SrSiAs2O8 (C2/m)

The starting structure is a guess, made by putting other elements into a structure that a learned potential had relaxed, and scaling its cell.

Method
Structure relaxed by r2SCAN in our DFT code. Also run on that structure: the hybrid HSE06 (VASP). Relaxed separately: PBEsol (our DFT code) and the machine-learned potential SevenNet-l3i5+D3(BJ).

Computing times, on virtual CPUs of a shared Intel Xeon server
Method | k-points | One run
r2SCAN (our DFT code) | 6×6×3 | 86 s on 1 CPU
r2SCAN (VASP) | 6×6×3 | not given
PBEsol (our DFT code) | 6×6×3 | 66 s on 1 CPU
r2SCAN+D4 (our DFT code) | 6×6×3 | 38 s on 1 CPU
HSEsol (VASP) | 3×3×2 | not given
HSE06 (VASP) | 3×3×2 | not given
SevenNet-l3i5+D3(BJ) | n/a | 1.3 s on 1 CPU
One run is the wall time to compute the 12-atom cell from scratch, at fixed geometry with those k-points, plus any analysis of its bands, orbitals and charges, which differs between methods. Semilocal runs correct the energies, forces and stresses of HSE06 (VASP) for a coarse k-mesh, and a single run's time leaves them out.

The HSE06 k-mesh is coarse, which can put its gap about 0.1 eV off.

Structure
data_SrSiAs2O8
_symmetry_space_group_name_H-M 'C2/m'
_symmetry_Int_Tables_number 12
_cell_length_a 7.902
_cell_length_b 5.207
_cell_length_c 7.329
_cell_angle_alpha 90
_cell_angle_beta 93.94
_cell_angle_gamma 90
loop_
_atom_site_label
_atom_site_fract_x
_atom_site_fract_y
_atom_site_fract_z
O1 0.2198 0 0.5239
O2 0.6896 0 0.0876
O3 0.0066 0.2365 0.3214
Si1 0 0 0.5
As1 0.6328 0 0.3007
Sr1 0 0 0

Si has 6 O at 1.73 to 1.80 Å; As has 4 O at 1.65 to 1.71 Å.

Stability
At 0 K, PBEsol finds no imaginary vibration at the zone centre.

Properties
Property | r2SCAN | HSE06 | PBEsol | SevenNet-l3i5+D3(BJ)
Band gap (eV) | 4.30 | 5.55 | 3.41 | n/a
Formation energy (eV/atom) | −2.138 | n/a | −2.023 | −1.986
Volume per atom (Å³) | 12.54 | n/a | 12.52 | 12.69
Bulk modulus (GPa) | n/a | n/a | 75 | 74
Harmonic-mean electron mass (m_e) | 0.468 | 0.455 | 0.464 | n/a
Shear modulus (GPa) | n/a | n/a | 54 | 52
Debye temperature from elasticity (K) | n/a | n/a | 500 | 491
Highest TO phonon at Γ (cm⁻¹) | n/a | n/a | 931 | 914

In r2SCAN the gap is indirect; the valence edge is mainly O p.